Relaxed surfaces of Zn4TeSe2S (I-42m)

Miller indices refer to the conventional cell with roughly a = 5.8 Å, c = 11.5 Å. A slab's termination, or an adsorbate's site, needn't be the most stable one. Unless it was free, the lattice is the bulk crystal's, which may come from another functional.

A (102) slab (6 S, 12 Se, 6 Te and 24 Zn atoms), relaxed in r2SCAN+D3(BJ):
48
Lattice="5.6789 0 0 0 16.0421 0 0 0 24.468" pbc="T T F"
Te 5.651 15.991 6.866
Se 5.615 4.021 7.034
Se 0.009 11.986 7.084
S 5.655 8.094 7.166
Zn 1.174 2.083 7.635
Zn 0.936 6.099 7.607
Zn 1.073 9.97 7.78
Zn 1.2 13.935 7.781
Zn 4.447 8.129 9.127
Zn 4.271 12.092 9.057
Zn 4.285 15.94 9.103
Se 2.938 1.969 9.239
Zn 4.449 3.915 9.169
Te 2.92 6.022 9.216
Se 2.929 10.044 9.292
S 2.931 14.021 9.275
Se 0.076 16.019 11.131
Zn 1.387 2.053 11.16
S 0.067 3.994 11.16
Se 0.069 8.013 11.237
Te 0.074 12.038 11.228
Zn 1.384 5.932 11.326
Zn 1.645 14.124 11.255
Zn 1.601 9.935 11.38
Zn 4.44 4.077 13.088
Zn 4.223 8.079 13.142
Te 2.914 1.974 13.24
Se 2.909 5.999 13.231
Zn 4.485 15.93 13.213
S 2.907 10.018 13.308
Zn 4.227 11.959 13.308
Se 2.916 14.035 13.337
Se 0.089 3.968 15.176
Se 0.099 12.043 15.229
S 0.092 16.033 15.193
Zn 1.608 5.882 15.341
Te 0.08 7.99 15.252
Zn 1.61 10.097 15.299
Zn 1.432 1.92 15.41
Zn 1.445 14.114 15.365
Zn 4.039 0.077 16.687
Zn 3.912 4.042 16.688
Zn 4.013 11.929 16.833
Zn 3.775 7.913 16.861
S 2.815 5.917 17.302
Se 2.849 2.026 17.384
Se 2.776 9.991 17.434
Te 2.812 14.063 17.602

A (110) slab (3 S, 6 Se, 3 Te and 12 Zn atoms), relaxed in r2SCAN+D3(BJ) with the first 8 atoms held:
24
Lattice="6.9435 0 0 -2.299 6.5519 0 0 0 24.4592" pbc="T T F"
S 0 0 11.146
Zn 2.236 0.679 11.146
Te 2.322 3.276 11.146
Zn 4.744 4.217 11.146
Zn 5.776 0.828 12.993
Se 3.472 0 13.153
Se -1.15 3.276 13.153
Zn 1.154 4.104 13.314
Te 6.831 0.08 6.837
S 2.292 3.298 7.056
Zn 2.09 1.124 7.616
Zn 4.276 4.208 7.616
Zn 1.173 4.091 8.907
Zn 5.857 0.77 9.179
Se -1.117 3.255 9.165
Se 1.204 6.528 9.165
Te -2.27 6.531 15.123
Zn 2.455 0.909 15.234
S 2.337 3.266 15.183
Zn 4.599 3.935 15.234
Zn 0.883 4.296 16.634
Zn 5.419 1.081 16.805
Se 3.364 0.035 17.323
Se 5.726 3.366 17.323

A (001) slab (3 S, 6 Se, 3 Te and 12 Zn atoms), relaxed in r2SCAN+D3(BJ) with the first 14 atoms held:
24
Lattice="5.6789 0 0 0 5.6789 0 0 0 31.2539" pbc="T T F"
Te 0 0 11.363
S 2.839 2.839 11.363
Zn 4.146 1.533 12.795
Zn 1.533 4.146 12.795
Se 2.839 0 14.196
Se 0 2.839 14.196
Zn 1.306 1.306 15.596
Zn 4.372 4.372 15.596
S 0 0 17.028
Te 2.839 2.839 17.028
Zn 4.372 1.306 18.459
Zn 1.306 4.372 18.459
Se 2.839 0 19.86
Se 0 2.839 19.86
Zn 1.314 4.365 8.315
Se 3.011 0.151 8.443
Se 5.528 2.668 8.443
Zn 1.533 1.523 9.903
Zn 4.156 4.146 9.903
Zn 1.488 1.477 21.283
Zn 4.202 4.191 21.283
S 2.994 2.685 22.611
Te 5.472 0.207 22.948
Zn 1.502 4.177 22.942

A (001) slab (3 S, 6 Se, 3 Te and 12 Zn atoms), relaxed in r2SCAN+D3(BJ):
24
Lattice="5.6789 0 0 0 5.6789 0 0 0 31.2539" pbc="T T F"
Se 0 2.839 6.855
Zn 1.191 1.949 8.599
Zn 4.488 3.73 8.599
Te 0 0 9.89
S 2.839 2.839 9.979
Zn 4.143 1.479 11.391
Zn 1.536 4.2 11.391
Se 2.839 0 12.817
Se 0 2.839 12.769
Zn 1.296 1.321 14.194
Zn 4.383 4.358 14.194
S 0 0 15.627
Te 2.839 2.839 15.627
Zn 4.383 1.321 17.06
Zn 1.296 4.358 17.06
Se 2.839 0 18.437
Se 0 2.839 18.484
Zn 1.536 1.479 19.862
Zn 4.143 4.2 19.862
S 2.839 2.839 21.275
Te 0 0 21.364
Zn 4.488 1.949 22.655
Zn 1.191 3.73 22.655
Se 0 2.839 24.399

A (110) slab (5 S, 10 Se, 5 Te and 20 Zn atoms), relaxed in r2SCAN+D3(BJ) with the first 16 atoms held:
40
Lattice="6.9435 0 0 -2.299 6.5519 0 0 0 32.4903" pbc="T T F"
Zn 5.776 0.828 12.993
Se 3.472 0 13.153
Se -1.15 3.276 13.153
Zn 1.154 4.104 13.314
Te 0 0 15.161
Zn 2.422 0.941 15.161
S 2.322 3.276 15.161
Zn 4.558 3.955 15.161
Zn 1.154 4.104 17.009
Se 3.472 0 17.169
Se -1.15 3.276 17.169
Zn 5.776 0.828 17.329
S 0 0 19.177
Zn 2.236 0.679 19.177
Te 2.322 3.276 19.177
Zn 4.744 4.217 19.177
Te 6.809 0.095 6.816
S 2.273 3.311 7.047
Zn 2.062 1.14 7.618
Zn 4.252 4.229 7.618
Zn 1.147 4.109 8.893
Zn 5.821 0.796 9.146
Se -1.141 3.276 9.168
Se 1.176 6.544 9.168
S 6.923 0.014 11.101
Te 2.3 3.292 11.129
Zn 2.224 0.687 11.173
Zn 4.732 4.226 11.173
Zn 5.761 0.838 21.002
Se 3.455 0.011 21.205
Se 5.779 3.288 21.205
Zn 1.156 4.103 21.335
S 2.32 3.277 23.22
Te -2.293 6.548 23.152
Zn 2.43 0.922 23.282
Zn 4.579 3.954 23.282
Zn 0.861 4.312 24.664
Zn 5.398 1.096 24.835
Se 3.347 0.046 25.365
Se 5.71 3.378 25.365

A (102) slab (9 S, 18 Se, 9 Te and 36 Zn atoms), relaxed in r2SCAN+D3(BJ) with the first 24 atoms held:
72
Lattice="5.6789 0 0 0 16.0421 0 0 0 30.4838" pbc="T T F"
Zn 4.146 8.075 13.146
Te 2.839 1.99 13.237
Zn 4.372 4.086 13.167
Se 2.839 6.001 13.237
S 2.839 10.011 13.237
Se 2.839 14.022 13.237
Zn 4.146 11.947 13.327
Zn 4.372 15.936 13.306
Se 0 3.99 15.242
Te 0 8.001 15.242
Zn 1.533 10.097 15.173
Se 0 12.011 15.242
Zn 1.306 14.086 15.151
S 0 16.022 15.242
Zn 1.306 1.916 15.333
Zn 1.533 5.905 15.311
Zn 4.372 0.066 17.178
Se 2.839 1.98 17.247
Zn 4.146 4.055 17.156
S 2.839 5.991 17.247
Se 2.839 10.001 17.247
Te 2.839 14.012 17.247
Zn 4.146 7.926 17.338
Zn 4.372 11.915 17.316
Te 5.556 16.002 6.878
Se 5.525 4.017 7.065
Se 5.601 11.983 7.067
S 5.566 8.082 7.159
Zn 1.091 2.083 7.65
Zn 0.854 6.095 7.618
Zn 1.11 13.935 7.749
Zn 0.987 9.963 7.75
Zn 4.188 12.092 9.048
Zn 4.365 8.121 9.124
Zn 4.206 15.947 9.129
Zn 4.369 3.912 9.21
Te 2.836 6.016 9.229
S 2.847 14.025 9.231
Se 2.849 1.969 9.257
Se 2.85 10.04 9.253
Zn 1.29 2.048 11.168
S 5.657 3.993 11.205
Se 5.667 8.006 11.231
Te 5.664 12.036 11.222
Zn 1.54 14.133 11.18
Se 5.647 16.024 11.177
Zn 1.299 5.925 11.336
Zn 1.513 9.934 11.323
Zn 1.299 10.077 19.148
Zn 1.513 6.068 19.16
Zn 1.54 1.868 19.303
Te 5.664 3.966 19.261
Se 5.667 7.996 19.252
S 5.657 12.009 19.279
Zn 1.29 13.954 19.316
Se 5.647 16.02 19.307
Se 2.85 5.962 21.231
Se 2.849 14.033 21.227
S 2.847 1.977 21.253
Te 2.836 9.985 21.254
Zn 4.369 12.09 21.274
Zn 4.206 0.055 21.355
Zn 4.188 3.91 21.435
Zn 4.365 7.881 21.36
Zn 1.11 2.067 22.734
Zn 0.987 6.039 22.734
Zn 1.091 13.919 22.834
Zn 0.854 9.906 22.866
S 5.566 7.92 23.325
Se 5.601 4.019 23.416
Se 5.525 11.985 23.419
Te 5.556 0 23.606
